Relaxed structures from a DFT study of interstitial Si at the 30° Shockley partial in Si (Fd-3m)

They can include metastable forms and reference structures, such as a clean host or a free molecule. Learned potentials proposed many of the starting structures, and made any amorphous part.

The defect in the dipole's cell (Si577, charge -1, net moment 1 μB), relaxed in r2SCAN:
577
Lattice="20.5541 -18.8822 0.9265 19.5229 18.8822 -0.7957 0 0 15.3992" pbc="T T T"
Si 11.984 6.644 -0.26
Si 11.992 9.021 -0.304
Si 27.568 9.812 -0.281
Si 25.382 6.665 -0.183
Si 25.36 9.015 -0.191
Si 14.23 9.809 -0.197
Si 14.255 12.177 -0.178
Si 16.547 3.531 -0.081
Si 23.223 3.527 -0.07
Si 16.495 5.887 -0.149
Si 23.17 5.88 -0.127
Si 18.72 6.667 -0.123
Si 18.703 9.024 -0.14
Si 20.926 9.807 -0.137
Si 20.936 12.163 -0.11
Si 16.498 12.953 -0.115
Si 23.156 12.95 -0.137
Si 23.194 15.306 -0.072
Si 21.015 2.739 -0.042
Si 16.557 15.312 -0.046
Si 18.802 16.105 -0.02
Si 12.378 -0.413 0.144
Si 18.912 -0.399 0.087
Si 14.548 0.387 0.074
Si 21.117 0.385 0.067
Si 19.046 -2.752 0.186
Si 12.421 -2.781 0.267
Si 25.747 -2.752 0.27
Si 28.085 -6.663 0.418
Si 10.286 -6.039 0.431
Si 10.283 -3.73 0.434
Si 8.047 -6.735 0.545
Si 30.322 -5.844 0.525
Si 30.326 -3.454 0.468
Si 5.876 -2.77 0.665
Si 32.599 -2.716 0.82
Si 5.956 -0.39 0.84
Si 3.794 0.411 0.929
Si 39.567 -0.41 1.067
Si 37.38 0.395 1.12
Si 4.064 2.765 1.16
Si 6.332 3.53 1.244
Si 32.818 -0.373 1.283
Si 6.376 5.895 1.323
Si 33.112 3.611 1.431
Si 33.129 5.949 1.475
Si 8.625 6.648 1.525
Si 30.903 2.877 1.648
Si 28.69 6.726 1.602
Si 28.681 9.062 1.626
Si 10.874 9.84 1.592
Si 9.185 -0.625 1.716
Si 10.949 2.692 1.685
Si 13.134 5.875 1.689
Si 26.496 5.899 1.737
Si 15.356 9.026 1.739
Si 24.249 9.801 1.742
Si 13.173 3.513 1.769
Si 26.541 3.546 1.795
Si 19.837 5.881 1.811
Si 15.365 6.665 1.762
Si 22.055 6.665 1.797
Si 22.033 9.018 1.784
Si 17.588 9.807 1.783
Si 24.25 12.15 1.769
Si 17.607 12.166 1.81
Si 19.837 12.952 1.826
Si 17.675 2.743 1.867
Si 24.341 2.746 1.86
Si 19.892 3.527 1.871
Si 19.892 15.308 1.895
Si 22.117 16.106 1.878
Si 15.594 -0.401 2.047
Si 22.25 -0.401 1.996
Si 28.824 -0.375 1.986
Si 11.244 0.366 2.041
Si 17.798 0.391 2.009
Si 24.447 0.391 1.968
Si 17.968 -16.116 2.091
Si 20.191 -15.319 2.076
Si 20.239 -12.962 2.149
Si 20.173 -3.536 2.122
Si 15.724 -2.755 2.133
Si 22.389 -2.753 2.131
Si 15.818 -12.158 2.2
Si 22.468 -12.178 2.169
Si 15.819 -9.809 2.228
Si 22.485 -9.818 2.201
Si 18.035 -9.027 2.194
Si 18.013 -6.674 2.184
Si 24.707 -6.677 2.234
Si 13.568 -5.906 2.243
Si 20.229 -5.891 2.177
Si 13.526 -3.553 2.194
Si 26.898 -3.524 2.236
Si 11.383 -9.064 2.344
Si 24.717 -9.039 2.252
Si 26.938 -5.888 2.315
Si 9.169 -2.885 2.325
Si 29.124 -2.704 2.323
Si 30.893 0.622 2.274
Si 29.199 -9.851 2.413
Si 11.373 -6.727 2.368
Si 31.448 -6.659 2.483
Si 6.938 -5.954 2.487
Si 6.959 -3.616 2.539
Si 33.698 -5.903 2.664
Si 33.742 -3.537 2.73
Si 7.254 0.365 2.695
Si 36.013 -2.774 2.813
Si 2.741 -0.408 2.85
Si 0.56 0.399 2.897
Si 36.293 -0.418 3.029
Si 34.123 0.38 3.128
Si 7.476 2.705 3.152
Si 34.198 2.763 3.303
Si 32.023 6.719 3.418
Si 9.746 3.432 3.541
Si 29.79 3.72 3.538
Si 9.751 5.824 3.484
Si 29.782 6.03 3.531
Si 11.99 9.03 3.543
Si 11.986 6.649 3.586
Si 27.569 9.831 3.57
Si 14.316 2.734 3.735
Si 27.65 2.77 3.718
Si 16.492 5.884 3.704
Si 23.172 5.887 3.721
Si 18.718 6.666 3.73
Si 25.38 6.684 3.664
Si 18.703 9.023 3.712
Si 25.36 9.032 3.658
Si 14.23 9.811 3.651
Si 20.928 9.807 3.714
Si 14.254 12.178 3.673
Si 20.942 12.165 3.741
Si 16.497 12.951 3.737
Si 23.166 12.951 3.713
Si 21.019 2.744 3.806
Si 16.541 3.526 3.773
Si 23.226 3.534 3.779
Si 16.557 15.31 3.807
Si 23.215 15.308 3.777
Si 18.796 16.105 3.831
Si 18.943 -0.395 3.929
Si 25.519 -0.394 3.929
Si 21.141 0.391 3.913
Si 27.694 0.402 3.877
Si 21.284 -16.115 3.991
Si 16.883 -15.316 4.039
Si 23.522 -15.319 4.02
Si 19.053 -2.749 4.036
Si 14.438 0.385 3.955
Si 16.915 -12.959 4.106
Si 23.577 -12.96 4.097
Si 19.135 -12.172 4.083
Si 19.144 -9.815 4.115
Si 21.368 -9.032 4.123
Si 21.35 -6.675 4.111
Si 16.901 -5.892 4.11
Si 23.575 -5.895 4.143
Si 16.847 -3.54 4.058
Si 23.523 -3.538 4.078
Si 12.415 -2.774 4.125
Si 25.741 -2.74 4.123
Si 12.226 -0.429 4.051
Si 25.818 -12.185 4.165
Si 12.505 -9.832 4.24
Si 25.843 -9.817 4.191
Si 14.71 -9.028 4.163
Si 14.691 -6.68 4.157
Si 28.083 -9.035 4.31
Si 28.09 -6.654 4.268
Si 10.242 -5.912 4.289
Si 10.224 -3.552 4.299
Si 30.342 -3.442 4.312
Si 8.038 -6.711 4.398
Si 30.329 -5.833 4.37
Si 5.919 -2.794 4.51
Si 6.134 -0.431 4.636
Si 32.633 -2.731 4.654
Si 3.928 0.391 4.745
Si 30.942 0.625 4.739
Si 39.532 -0.41 4.932
Si 32.997 -0.401 5.028
Si 37.354 0.395 4.984
Si 4.084 2.756 5.002
Si 6.346 3.52 5.079
Si 33.135 3.614 5.247
Si 6.385 5.889 5.165
Si 33.138 5.952 5.318
Si 30.929 2.884 5.377
Si 8.63 6.648 5.37
Si 10.873 9.847 5.441
Si 10.921 2.679 5.55
Si 13.124 5.869 5.541
Si 28.674 6.762 5.47
Si 28.675 9.087 5.486
Si 13.156 3.501 5.622
Si 26.532 3.564 5.631
Si 26.488 5.914 5.583
Si 15.358 6.662 5.613
Si 22.057 6.666 5.648
Si 15.351 9.026 5.589
Si 22.033 9.018 5.636
Si 17.586 9.806 5.634
Si 24.249 9.799 5.598
Si 24.246 12.147 5.628
Si 29.001 -0.332 5.734
Si 17.681 2.746 5.715
Si 24.338 2.752 5.712
Si 19.896 3.529 5.721
Si 19.84 5.883 5.661
Si 17.606 12.166 5.661
Si 19.837 12.952 5.675
Si 19.893 15.31 5.741
Si 22.122 16.108 5.721
Si 17.822 0.393 5.836
Si 24.43 0.398 5.841
Si 17.965 -16.118 5.944
Si 20.189 -15.317 5.929
Si 15.628 -0.401 5.855
Si 22.238 -0.399 5.863
Si 20.238 -12.959 6.001
Si 15.824 -12.153 6.045
Si 22.467 -12.17 6.021
Si 18.037 -9.024 6.045
Si 18.014 -6.672 6.037
Si 20.231 -5.889 6.03
Si 13.533 -3.555 6.043
Si 20.176 -3.534 5.974
Si 15.73 -2.754 5.976
Si 22.392 -2.751 5.985
Si 11.09 0.348 5.991
Si 15.822 -9.805 6.077
Si 22.488 -9.81 6.052
Si 24.721 -9.028 6.103
Si 24.718 -6.663 6.083
Si 13.574 -5.907 6.086
Si 26.921 -3.494 6.081
Si 11.384 -9.063 6.168
Si 11.377 -6.727 6.169
Si 26.952 -5.866 6.165
Si 29.156 -2.669 6.162
Si 29.2 -9.85 6.261
Si 31.444 -6.651 6.335
Si 9.142 -2.873 6.306
Si 6.933 -5.958 6.353
Si 6.942 -3.621 6.424
Si 33.696 -5.902 6.516
Si 33.745 -3.538 6.586
Si 36.009 -2.77 6.663
Si 2.776 -0.404 6.656
Si 0.582 0.397 6.721
Si 7.093 0.394 6.651
Si 36.239 -0.411 6.885
Si 9.142 -0.622 6.964
Si 34.065 0.399 6.984
Si 7.448 2.724 7.023
Si 34.182 2.764 7.139
Si 29.834 3.65 7.345
Si 9.744 5.83 7.337
Si 29.803 5.98 7.347
Si 32.025 6.727 7.259
Si 9.731 3.442 7.397
Si 11.982 6.651 7.436
Si 11.988 9.031 7.392
Si 27.564 9.824 7.433
Si 27.664 2.809 7.545
Si 25.379 6.671 7.523
Si 25.358 9.02 7.514
Si 14.228 9.814 7.503
Si 14.25 12.183 7.526
Si 27.809 0.462 7.62
Si 14.329 2.736 7.58
Si 16.548 3.533 7.62
Si 23.224 3.532 7.633
Si 16.496 5.889 7.553
Si 23.169 5.884 7.575
Si 18.721 6.669 7.58
Si 18.702 9.025 7.564
Si 20.927 9.807 7.566
Si 20.936 12.164 7.594
Si 23.156 12.949 7.567
Si 16.495 12.956 7.587
Si 23.192 15.306 7.632
Si 25.602 -0.374 7.75
Si 21.016 2.742 7.659
Si 16.554 15.316 7.658
Si 18.798 16.107 7.681
Si 21.288 -16.116 7.836
Si 12.378 -0.412 7.845
Si 18.915 -0.396 7.791
Si 14.548 0.389 7.775
Si 21.12 0.388 7.774
Si 16.87 -15.317 7.885
Si 23.528 -15.324 7.861
Si 23.58 -12.964 7.941
Si 19.132 -12.172 7.933
Si 16.841 -3.536 7.91
Si 23.541 -3.526 7.925
Si 19.049 -2.749 7.887
Si 16.912 -12.961 7.954
Si 25.822 -12.192 8.01
Si 19.146 -9.815 7.965
Si 25.845 -9.822 8.037
Si 14.707 -9.029 8.012
Si 21.37 -9.029 7.973
Si 14.683 -6.68 8.009
Si 21.358 -6.671 7.96
Si 16.893 -5.89 7.961
Si 23.585 -5.887 7.993
Si 12.421 -2.78 7.968
Si 25.765 -2.726 7.971
Si 12.494 -9.812 8.088
Si 28.09 -6.653 8.119
Si 10.286 -6.036 8.134
Si 10.283 -3.727 8.136
Si 28.083 -9.035 8.158
Si 30.325 -5.826 8.226
Si 30.34 -3.432 8.154
Si 8.045 -6.727 8.254
Si 5.876 -2.772 8.369
Si 32.613 -2.721 8.499
Si 5.952 -0.392 8.547
Si 3.788 0.409 8.639
Si 30.773 0.621 8.557
Si 39.545 -0.407 8.771
Si 37.351 0.393 8.821
Si 32.866 -0.392 8.885
Si 4.062 2.764 8.862
Si 6.331 3.53 8.945
Si 6.375 5.894 9.023
Si 33.105 3.579 9.092
Si 30.892 2.847 9.246
Si 33.124 5.924 9.158
Si 8.624 6.649 9.224
Si 28.697 6.717 9.305
Si 28.684 9.054 9.333
Si 10.872 9.843 9.29
Si 9.185 -0.625 9.419
Si 10.948 2.694 9.384
Si 13.133 5.879 9.386
Si 26.502 5.894 9.437
Si 15.352 9.032 9.44
Si 24.25 9.799 9.448
Si 13.172 3.516 9.467
Si 26.548 3.539 9.489
Si 19.839 5.881 9.513
Si 15.363 6.67 9.462
Si 22.056 6.664 9.501
Si 22.034 9.017 9.487
Si 17.585 9.811 9.485
Si 24.251 12.148 9.473
Si 17.602 12.171 9.513
Si 19.832 12.954 9.528
Si 28.802 -0.408 9.615
Si 17.677 2.744 9.568
Si 24.347 2.747 9.558
Si 19.894 3.527 9.573
Si 19.884 15.311 9.598
Si 22.11 16.107 9.581
Si 15.596 -0.401 9.747
Si 22.27 -0.399 9.697
Si 11.244 0.367 9.741
Si 17.8 0.391 9.711
Si 24.472 0.395 9.667
Si 17.958 -16.119 9.788
Si 20.185 -15.322 9.775
Si 20.236 -12.964 9.848
Si 20.179 -3.536 9.82
Si 15.724 -2.755 9.833
Si 22.397 -2.752 9.829
Si 15.812 -12.168 9.892
Si 22.465 -12.18 9.869
Si 15.816 -9.817 9.924
Si 22.484 -9.82 9.901
Si 18.033 -9.03 9.892
Si 18.014 -6.676 9.882
Si 24.711 -6.678 9.934
Si 13.569 -5.907 9.943
Si 20.231 -5.891 9.876
Si 13.526 -3.554 9.895
Si 26.92 -3.524 9.929
Si 11.385 -9.067 10.044
Si 24.717 -9.04 9.951
Si 26.942 -5.892 10.021
Si 9.168 -2.885 10.028
Si 29.167 -2.712 10.033
Si 29.198 -9.852 10.111
Si 11.373 -6.729 10.069
Si 31.44 -6.657 10.188
Si 6.939 -5.956 10.197
Si 6.959 -3.618 10.244
Si 33.688 -5.893 10.368
Si 33.728 -3.525 10.433
Si 7.255 0.365 10.396
Si 35.998 -2.768 10.514
Si 2.718 -0.407 10.557
Si 0.529 0.398 10.607
Si 30.996 -0.519 10.708
Si 36.222 -0.408 10.726
Si 34.032 0.396 10.835
Si 7.476 2.706 10.852
Si 34.17 2.767 10.995
Si 32.027 6.694 11.108
Si 9.746 3.433 11.24
Si 29.811 3.62 11.208
Si 9.75 5.825 11.183
Si 29.802 5.951 11.208
Si 11.989 9.029 11.242
Si 11.986 6.649 11.285
Si 27.578 9.812 11.281
Si 14.315 2.735 11.433
Si 27.653 2.748 11.415
Si 16.49 5.884 11.403
Si 23.178 5.881 11.424
Si 18.717 6.666 11.429
Si 25.389 6.671 11.369
Si 18.702 9.023 11.411
Si 25.365 9.021 11.362
Si 14.226 9.818 11.353
Si 20.926 9.808 11.414
Si 14.245 12.188 11.377
Si 20.941 12.165 11.44
Si 16.488 12.96 11.439
Si 23.164 12.951 11.414
Si 21.023 2.741 11.506
Si 16.541 3.526 11.472
Si 23.232 3.527 11.48
Si 16.54 15.32 11.513
Si 23.213 15.309 11.477
Si 18.781 16.108 11.535
Si 18.95 -0.398 11.629
Si 25.56 -0.399 11.62
Si 21.152 0.387 11.612
Si 27.753 0.39 11.582
Si 21.272 -16.117 11.692
Si 16.863 -15.322 11.734
Si 23.514 -15.323 11.72
Si 19.055 -2.752 11.734
Si 12.226 -0.43 11.75
Si 14.438 0.385 11.654
Si 16.906 -12.964 11.802
Si 23.571 -12.965 11.796
Si 19.127 -12.176 11.781
Si 19.141 -9.819 11.814
Si 21.365 -9.035 11.821
Si 21.349 -6.677 11.809
Si 16.899 -5.896 11.808
Si 23.575 -5.898 11.841
Si 16.847 -3.543 11.757
Si 23.529 -3.54 11.775
Si 12.415 -2.776 11.825
Si 25.752 -2.751 11.813
Si 25.813 -12.192 11.865
Si 12.504 -9.852 11.936
Si 25.838 -9.827 11.89
Si 14.707 -9.038 11.86
Si 14.689 -6.687 11.855
Si 28.077 -9.05 12.01
Si 28.082 -6.677 11.971
Si 10.243 -5.917 11.99
Si 10.225 -3.556 11.999
Si 30.33 -3.491 12.019
Si 8.043 -6.725 12.105
Si 30.319 -5.873 12.094
Si 5.917 -2.792 12.211
Si 32.591 -2.709 12.342
Si 6.132 -0.43 12.335
Si 3.925 0.391 12.442
Si 39.478 -0.405 12.642
Si 37.279 0.395 12.701
Si 4.082 2.755 12.701
Si 32.987 -0.4 12.807
Si 30.883 0.579 12.769
Si 6.344 3.519 12.778
Si 6.383 5.887 12.864
Si 33.13 3.606 12.956
Si 33.134 5.944 13.02
Si 30.923 2.875 13.099
Si 8.629 6.644 13.071
Si 10.876 9.83 13.148
Si 10.921 2.68 13.249
Si 13.123 5.868 13.24
Si 28.705 6.688 13.171
Si 28.69 9.033 13.186
Si 13.156 3.501 13.321
Si 26.541 3.532 13.339
Si 26.501 5.886 13.287
Si 15.357 6.662 13.312
Si 22.057 6.663 13.346
Si 15.35 9.026 13.287
Si 22.034 9.015 13.334
Si 17.584 9.807 13.332
Si 24.249 9.796 13.296
Si 24.247 12.144 13.325
Si 17.681 2.744 13.413
Si 24.342 2.738 13.413
Si 19.897 3.526 13.419
Si 19.84 5.88 13.359
Si 17.605 12.167 13.357
Si 19.836 12.954 13.372
Si 19.891 15.311 13.438
Si 22.119 16.109 13.419
Si 28.911 -0.399 13.525
Si 17.822 0.391 13.532
Si 24.449 0.384 13.536
Si 17.941 -16.118 13.645
Si 20.172 -15.321 13.629
Si 15.627 -0.403 13.552
Si 22.249 -0.404 13.562
Si 20.228 -12.964 13.7
Si 15.82 -12.159 13.745
Si 22.458 -12.177 13.72
Si 18.034 -9.028 13.744
Si 18.011 -6.675 13.736
Si 20.228 -5.892 13.728
Si 13.532 -3.56 13.742
Si 20.174 -3.538 13.672
Si 15.729 -2.757 13.674
Si 22.39 -2.756 13.68
Si 11.092 0.348 13.689
Si 15.819 -9.811 13.777
Si 22.481 -9.818 13.751
Si 24.714 -9.04 13.802
Si 24.706 -6.678 13.783
Si 13.573 -5.914 13.784
Si 26.901 -3.529 13.781
Si 11.385 -9.078 13.864
Si 11.376 -6.739 13.867
Si 26.939 -5.893 13.863
Si 29.135 -2.73 13.869
Si 29.199 -9.857 13.961
Si 31.447 -6.677 14.044
Si 9.143 -2.874 14.004
Si 6.934 -5.959 14.05
Si 6.943 -3.622 14.122
Si 33.687 -5.897 14.226
Si 33.718 -3.525 14.283
Si 2.772 -0.403 14.348
Si 7.097 0.395 14.346
Si 35.986 -2.767 14.375
Si 0.576 0.398 14.41
Si 36.183 -0.405 14.638
Si 9.144 -0.622 14.66
Si 7.449 2.724 14.722
Si 33.995 0.43 14.781
Si 34.166 2.79 14.871
Si 9.744 5.828 15.038
Si 32.022 6.713 14.966
Si 9.732 3.441 15.097
Si 29.834 3.56 15.088
Si 29.816 5.914 15.082
Si 14.328 2.735 15.279
Si 27.649 2.757 15.268
Si 27.78 0.407 15.415
Si 21.284 -16.116 15.533
Si 25.586 -0.403 15.469
Si 16.865 -15.313 15.596
Si 23.525 -15.324 15.559
Si 23.577 -12.965 15.639
Si 19.129 -12.173 15.635
Si 16.839 -3.539 15.609
Si 23.523 -3.539 15.626
Si 16.908 -12.957 15.659
Si 25.82 -12.195 15.709
Si 19.143 -9.817 15.665
Si 25.842 -9.826 15.737
Si 14.703 -9.036 15.712
Si 21.366 -9.033 15.673
Si 14.68 -6.686 15.708
Si 21.35 -6.677 15.66
Si 16.891 -5.893 15.66
Si 23.575 -5.897 15.692
Si 12.489 -9.823 15.79
Si 28.081 -9.043 15.858
